Relaxed structures from a DFT study of gaseous [CuH]2; name: copper monohydride dimer

They can include metastable forms and fragments. An ion may have rearranged or come apart. Learned potentials proposed many of the starting structures.

The neutral form of (CuH)2 (2 Cu and 2 H atoms, singlet), relaxed in ωB97X-D3(BJ):
4
pbc="F F F"
Cu -0.183 -0.274 -0.528
H 0.993 0.746 0.04
Cu 0.463 0.742 1.528
H -1.273 -1.214 -1.04

The cation of (CuH)2 (2 Cu and 2 H atoms, charge +1, doublet), relaxed in ωB97X-D3(BJ):
4
pbc="F F F"
Cu -0.437 0.377 -1.026
H 0.584 1.015 0.124
Cu 0.441 -0.379 1.024
H -0.588 -1.012 -0.122

The anion of (CuH)2 (2 Cu and 2 H atoms, charge -1, doublet), relaxed in ωB97X-D3(BJ):
4
pbc="F F F"
Cu -0.272 -0.291 -0.473
H 0.852 0.794 -0.065
Cu 0.726 0.796 1.584
H -1.307 -1.3 -1.047
